Relaxed surfaces of TiMg6O8 (C2/m)

Miller indices refer to the conventional cell with roughly a = 10.3 Å, b = 6.0 Å, c = 14.6 Å, beta = 90.2°. A slab's termination, or an adsorbate's site, needn't be the most stable one. Unless it was free, the lattice is the bulk crystal's, which may come from another functional.

A (112) slab (54 Mg, 72 O and 9 Ti atoms), relaxed in r2SCAN with the first 45 atoms held:
135
Lattice="5.9768 0 0 -0.2067 17.7944 0 0 0 26.2393" pbc="T T F"
O 0.074 0.088 11.536
O -0.013 2.918 11.64
Mg 1.44 4.42 11.585
Mg 4.392 4.395 11.593
O 2.921 5.882 11.625
O 5.887 5.909 11.644
Mg 1.408 7.392 11.643
Mg 4.397 7.392 11.643
O 2.906 8.875 11.642
O -0.055 11.915 11.593
O 2.829 11.866 11.646
Ti 1.221 13.382 11.602
Mg 4.304 13.362 11.607
O -0.095 14.679 11.606
O 2.912 0.106 11.681
Ti 1.596 1.402 11.684
Mg 4.489 1.422 11.679
O 2.872 2.869 11.694
O -0.104 8.902 11.662
Mg 1.376 10.364 11.702
Mg 4.402 10.39 11.694
O 2.742 14.697 11.751
Mg -0.122 16.322 12.768
O 1.509 1.48 13.626
O 1.433 13.362 13.606
O 4.371 1.518 13.726
Mg 5.904 2.878 13.73
O 1.436 4.404 13.731
O 4.422 4.415 13.722
Mg -0.068 5.887 13.736
Mg 2.92 5.887 13.736
O 4.404 7.37 13.741
Mg 2.883 8.811 13.704
Mg -0.064 8.896 13.742
O 1.47 10.256 13.746
Mg 2.795 11.824 13.747
O 4.126 13.383 13.652
Ti 2.817 14.784 13.736
Mg 2.839 17.745 13.725
Mg 2.957 2.963 13.768
O 1.419 7.359 13.75
O 4.331 10.294 13.846
O 1.508 16.186 13.82
O 4.201 16.206 13.866
Mg 5.755 13.247 14.704
O 2.902 14.838 7.243
O 3.015 3.234 7.362
O 5.836 6.011 7.414
O -0.102 8.925 7.441
O 2.886 8.921 7.428
O -0.101 11.85 7.434
O 2.832 17.529 7.397
O 5.819 3.326 7.462
Mg 1.45 4.489 7.523
O 2.937 5.972 7.451
Mg 1.39 7.466 7.475
Mg 4.384 7.466 7.482
Mg 1.389 10.395 7.485
Mg 4.374 10.391 7.479
O 2.862 11.879 7.47
Mg 1.387 13.345 7.533
Mg 4.345 13.322 7.536
O 5.798 14.773 7.462
Mg 1.28 16.235 7.495
Ti 4.401 4.386 7.619
Ti 4.128 16.305 7.627
O 5.644 17.472 7.578
Mg 3.065 1.508 8.363
Ti 0.049 0.053 9.46
Mg 0.041 2.961 9.478
O 4.455 4.53 9.488
Mg -0.134 11.812 9.518
O 1.085 16.349 9.498
O 4.314 16.3 9.466
O 1.404 1.405 9.613
O 4.665 1.382 9.57
O 1.335 4.562 9.551
Mg 2.861 5.918 9.564
Mg -0.066 5.997 9.56
O 1.403 7.448 9.557
O 4.387 7.429 9.565
Mg -0.101 8.913 9.56
Mg 2.891 8.915 9.565
O 1.39 10.376 9.57
O 4.375 10.366 9.581
Mg 2.895 11.898 9.563
O 4.423 13.247 9.567
Mg 5.757 14.801 9.575
O 1.317 13.288 9.662
Mg 2.681 16.268 10.578
O 2.905 14.844 15.742
Mg 1.427 1.368 15.777
Mg 4.458 1.393 15.766
O 2.923 2.908 15.822
O 5.931 2.886 15.804
Mg 1.43 4.369 15.826
Mg 4.42 4.372 15.827
O 2.914 5.887 15.825
O 5.899 5.873 15.83
Mg 1.404 7.324 15.829
Mg 4.401 7.327 15.83
O 5.857 8.842 15.793
Mg 1.372 10.338 15.773
Ti 4.291 10.409 15.835
O 2.962 11.67 15.806
O 2.788 17.711 15.825
O 2.928 8.881 15.854
O 5.827 11.686 15.939
O 5.736 14.869 15.899
Mg 1.328 16.203 15.88
Ti 4.409 16.171 15.904
O 5.69 17.671 15.867
Mg 3.026 13.291 17.074
O 4.443 10.21 17.721
Ti 0.051 11.886 17.825
O 4.324 16.308 17.767
Mg 5.97 0.001 17.934
O 1.45 1.452 17.909
Mg 2.936 2.87 17.884
Mg 5.923 2.892 17.889
O 1.425 4.398 17.942
O 4.418 4.383 17.931
Mg 5.898 5.837 17.909
Mg 2.912 5.857 17.904
O 1.405 7.358 17.924
Mg 5.857 8.751 17.879
Mg 2.831 8.895 17.935
O 1.195 10.263 17.948
Mg 2.717 17.663 17.916
O 4.437 1.418 17.954
O 4.378 7.345 17.955
O 1.287 13.167 17.951
Mg -0.032 14.777 17.953
O 1.178 16.37 17.954
O 4.688 13.104 18.14

A (10-1) slab (54 Mg, 72 O and 9 Ti atoms), relaxed in r2SCAN with the first 45 atoms held:
135
Lattice="5.9416 0 0 0 17.693 0 0 0 26.4537" pbc="T T F"
Mg 2.971 7.585 11.585
O 0 5.89 12.426
O 0 9.011 12.482
O 0 11.893 12.503
O 0 0.121 12.631
O 2.971 0.14 12.607
Mg 1.522 1.633 12.624
Mg 4.419 1.633 12.624
O 0 3.066 12.594
Mg 1.518 4.519 12.583
Mg 4.423 4.519 12.583
Mg 1.448 13.338 12.63
Mg 4.493 13.338 12.63
O 0 14.832 12.646
O 2.971 14.851 12.622
Mg 1.485 16.332 12.627
Mg 4.456 16.332 12.627
Mg 1.452 10.452 12.67
Mg 4.489 10.452 12.67
O 2.971 11.905 12.66
O 2.971 3.078 12.75
O 2.971 5.96 12.772
O 2.971 9.081 12.827
Mg 0 7.386 13.669
Ti 2.971 5.974 14.619
Mg 0 0.136 14.744
Mg 2.971 0.136 14.744
Mg 0 3.156 14.749
O 1.6 4.602 14.75
O 4.342 4.602 14.75
Ti 2.971 8.983 14.744
O 1.654 10.472 14.72
O 4.288 10.472 14.72
O 1.6 13.364 14.738
O 4.342 13.364 14.738
Mg 0 14.809 14.739
Mg 2.971 14.925 14.716
O 1.475 16.345 14.729
O 4.467 16.345 14.729
O 1.475 1.62 14.759
O 4.467 1.62 14.759
Mg 2.971 3.041 14.772
O 1.654 7.493 14.768
O 4.288 7.493 14.768
Ti 2.971 11.991 14.869
O 2.971 3.044 8.117
O 2.971 8.958 8.106
O 2.971 6.015 8.194
O 0 0.124 8.369
Mg 1.555 1.598 8.426
Mg 4.387 1.598 8.426
Mg 1.59 7.485 8.423
Mg 4.352 7.485 8.424
Mg 1.536 10.38 8.418
Mg 4.406 10.38 8.418
O 0 11.884 8.367
O 2.971 11.881 8.441
Mg 1.488 13.362 8.433
Mg 4.453 13.362 8.433
O 0 14.849 8.407
O 2.971 14.852 8.383
Mg 1.483 16.324 8.444
Mg 4.459 16.324 8.444
O 2.971 0.114 8.455
O 0 3.049 8.542
Mg 1.627 4.552 8.484
Mg 4.317 4.552 8.484
O 0.001 5.982 8.518
O 0 8.937 8.518
Mg 0 0.063 10.52
Mg 2.971 0.173 10.533
O 1.361 1.598 10.522
O 4.581 1.598 10.522
Ti 0 3.011 10.46
O 1.273 4.506 10.51
O 4.668 4.506 10.509
O 1.321 7.479 10.468
O 4.621 7.479 10.469
O 1.381 10.388 10.509
O 4.56 10.388 10.509
Mg 2.971 11.828 10.517
Mg 0 11.941 10.483
O 1.498 13.366 10.515
O 4.444 13.366 10.515
Mg 0 14.839 10.518
Mg 2.971 14.84 10.524
O 1.485 16.33 10.531
O 4.456 16.33 10.531
Ti 0 6.021 10.554
Ti 0 9.017 10.596
Mg 0 10.55 15.784
O 2.971 8.915 16.669
O 2.971 11.99 16.727
O 2.971 14.904 16.726
O 0 0.152 16.826
O 0 3.129 16.833
O 2.971 6.061 16.812
Mg 1.458 7.513 16.817
Mg 4.483 7.513 16.817
O 2.971 0.139 16.866
Mg 1.485 1.638 16.863
Mg 4.457 1.638 16.863
O 2.971 3.11 16.855
Mg 1.45 4.631 16.856
Mg 4.492 4.631 16.856
O 0 6.061 16.947
O 0 14.899 16.932
Mg 1.54 16.369 16.862
Mg 4.402 16.369 16.862
O 0 8.949 16.973
O 0 12.086 17.004
Mg 1.583 13.445 16.956
Mg 4.358 13.445 16.956
Mg 2.971 10.377 18.04
Ti 0 8.96 18.8
Ti 0 11.951 18.818
Mg 0 0.229 18.915
Mg 0 3.13 18.947
Mg 2.971 3.13 18.936
Ti 0 14.954 18.889
Mg 2.971 0.058 18.965
O 1.49 1.633 18.975
O 4.452 1.633 18.975
O 1.501 4.609 19
O 4.44 4.609 19
Mg 0 6.018 18.955
Mg 2.971 6.184 18.959
O 1.351 7.575 18.963
O 4.591 7.575 18.963
O 1.253 10.487 19.037
O 4.688 10.487 19.036
O 1.224 13.468 18.984
O 4.718 13.468 18.984
O 1.331 16.384 18.955
O 4.61 16.383 18.955

A (20-3) slab (54 Mg, 72 O and 9 Ti atoms), relaxed in r2SCAN with the first 53 atoms held:
135
Lattice="5.9416 0 0 -2.9708 21.1162 0 0 0 25.821" pbc="T T F"
O 2.971 13.839 10.898
O 1.475 3.427 11.057
O 4.467 3.427 11.057
O 0 13.977 11.222
Mg 2.971 2.033 11.329
Mg -1.452 12.527 11.326
Mg 1.452 12.527 11.326
Mg 0 1.925 11.375
O 2.971 11.106 11.628
O 1.6 0.508 11.664
O 4.342 0.508 11.664
O 0 11.149 11.779
Mg 2.971 15.554 11.815
Mg 1.448 9.709 11.945
Mg 4.493 9.709 11.945
Ti 0 20.306 12.068
O 0 8.242 12.228
O -1.317 18.788 12.226
O 1.317 18.788 12.226
O 2.971 8.228 12.256
Mg 1.485 6.776 12.548
Mg 4.456 6.776 12.548
Ti 0 17.334 12.548
O 0 5.323 12.841
O 2.971 5.309 12.869
O -1.317 15.879 12.871
O 1.317 15.879 12.871
Ti 0 14.361 13.029
Mg 1.522 3.842 13.152
Mg 4.419 3.842 13.152
O 2.971 2.402 13.317
Mg 2.971 19.114 13.281
O -1.371 13.043 13.433
O 1.371 13.043 13.433
O 0 2.445 13.468
Mg 2.971 11.627 13.722
Mg 1.518 1.024 13.77
Mg 4.423 1.024 13.77
Mg 0 11.518 13.767
O 0 20.69 13.874
O 1.496 10.124 14.039
O 4.445 10.124 14.039
O 2.971 20.828 14.199
Mg 0 8.667 14.322
Mg 2.971 8.667 14.322
O 0 17.622 14.446
O 1.496 7.21 14.605
O 4.445 7.21 14.605
O 2.971 17.759 14.77
Mg 2.971 5.707 14.923
Mg 0 5.816 14.878
Mg -1.518 16.309 14.874
Mg 1.518 16.309 14.874
O 0 9.871 7.335
Mg 1.437 8.676 7.731
Mg 4.504 8.676 7.731
O 2.971 10.009 7.701
Mg 2.971 18.911 7.732
O 2.971 7.257 8.08
O -1.654 17.615 8.118
O 1.654 17.615 8.118
O 0 7.223 8.161
Mg 1.485 5.867 8.455
Mg 4.456 5.867 8.455
Ti 2.971 16.409 8.632
O 0 4.41 8.694
O 2.971 4.422 8.714
Mg 0 11.124 8.724
O -1.694 14.86 8.654
O 1.694 14.86 8.654
Mg 1.479 3.027 9.037
Mg 4.462 3.027 9.037
Ti 2.971 13.571 9.11
O 0 1.564 9.341
O 2.971 1.55 9.257
O -1.66 12.071 9.278
O 1.66 12.071 9.278
Ti 2.971 10.54 9.358
O 2.971 19.876 9.371
Mg 1.476 0.156 9.64
Mg 4.465 0.156 9.64
Mg 0 15.28 9.612
O 1.565 9.246 9.885
O 4.377 9.246 9.885
O 0 19.864 10.001
Mg -1.425 18.333 10.093
Mg 1.425 18.333 10.093
Mg 2.971 7.74 10.189
Mg 0 7.83 10.157
O 2.971 16.951 10.393
O 1.49 6.328 10.503
O 4.452 6.328 10.503
O 0 17.006 10.626
Mg 0 4.886 10.795
Mg 2.971 4.887 10.787
O 1.39 4.291 15.205
O 4.552 4.291 15.205
O 0 14.908 15.153
O 2.971 14.945 15.287
Mg -1.525 13.501 15.488
Mg 1.525 13.501 15.488
Mg 0 19.347 15.462
Ti 0 2.981 15.724
O 1.307 1.413 15.84
O 4.635 1.413 15.84
O 0 12.034 15.773
O 2.971 12.048 15.767
Ti 2.971 21.004 15.995
Mg 1.552 10.588 16.171
Mg 4.389 10.588 16.171
O 2.971 9.064 16.34
Mg 2.971 2.257 16.507
O -1.703 19.694 16.468
O 1.703 19.694 16.468
Mg 1.521 7.627 16.625
Mg 4.42 7.627 16.625
O 0 9.082 16.617
Ti 2.971 18.103 16.555
O 2.971 6.263 16.935
O 0 6.262 17.015
O -1.617 16.854 16.973
O 1.617 16.854 16.973
Mg 0 15.481 17.234
Mg 1.536 4.818 17.337
Mg 4.405 4.818 17.337
Mg 2.971 15.293 17.266
O 0 3.493 17.387
O -1.466 14.021 17.577
O 1.466 14.021 17.577
O 2.971 3.623 17.776
Mg 0 12.638 17.79
Mg 2.971 12.436 17.91
O -1.426 11.227 18.153
O 1.426 11.227 18.153
Mg 0 10.043 18.373
